Relaxed crystal structures

Sn2I (P-3m1), relaxed in r2SCAN+rVV10:
{"group": "P-3m1", "cell": {"a": 4.653, "c": 13.064}, "sites": [["Sn", "2c", 0, 0, 0.1082], ["Sn", "2d", "1/3", "2/3", 0.1764], ["I", "2d", "1/3", "2/3", 0.3838]]}

BiSnSe (P-3m1), relaxed in r2SCAN+rVV10:
{"group": "P-3m1", "cell": {"a": 4.208, "c": 12.067}, "sites": [["Sn", "2d", "1/3", "2/3", 0.0916], ["Se", "2c", 0, 0, 0.2033], ["Bi", "2d", "2/3", "1/3", 0.428]]}

Sn2F (P-3m1), relaxed in r2SCAN+rVV10:
{"group": "P-3m1", "cell": {"a": 4.749, "c": 7.644}, "sites": [["Sn", "2c", 0, 0, 0.1856], ["Sn", "2d", "1/3", "2/3", 0.2829], ["F", "2d", "1/3", "2/3", 0.5447]]}

HgSnI2 (P-3m1), relaxed in r2SCAN+rVV10:
{"group": "P-3m1", "cell": {"a": 4.662, "c": 20.159}, "sites": [["Sn", "2d", "1/3", "2/3", 0.0203], ["I", "2d", "1/3", "2/3", 0.1547], ["I", "2c", 0, 0, 0.3063], ["Hg", "2c", 0, 0, 0.4354]]}

RbSn2F3 (P-3m1), relaxed in r2SCAN+rVV10:
{"group": "P-3m1", "cell": {"a": 5.077, "c": 5.441}, "sites": [["Sn", "2d", "1/3", "2/3", 0.0242], ["F", "2d", "1/3", "2/3", 0.401], ["F", "1a", 0, 0, 0], ["Rb", "1b", 0, 0, 0.5]]}

HgSnCl2 (P-3m1), relaxed in r2SCAN+rVV10:
{"group": "P-3m1", "cell": {"a": 4.715, "c": 17.605}, "sites": [["Sn", "2d", "1/3", "2/3", 0.0206], ["Cl", "2d", "1/3", "2/3", 0.154], ["Cl", "2c", 0, 0, 0.2972], ["Hg", "2c", 0, 0, 0.4271]]}

RbSn2I2F (P-3m1), relaxed in r2SCAN+rVV10:
{"group": "P-3m1", "cell": {"a": 5.015, "c": 10.112}, "sites": [["Sn", "2d", "1/3", "2/3", 0.0069], ["I", "2d", "1/3", "2/3", 0.2957], ["F", "1a", 0, 0, 0], ["Rb", "1b", 0, 0, 0.5]]}

SnGeSe2 (P4/mmm), relaxed in r2SCAN+rVV10:
{"group": "P4/mmm", "cell": {"a": 4.105, "c": 5.803}, "sites": [["Sn", "1a", 0, 0, 0], ["Se", "1c", 0.5, 0.5, 0], ["Ge", "1d", 0.5, 0.5, 0.5], ["Se", "1b", 0, 0, 0.5]]}
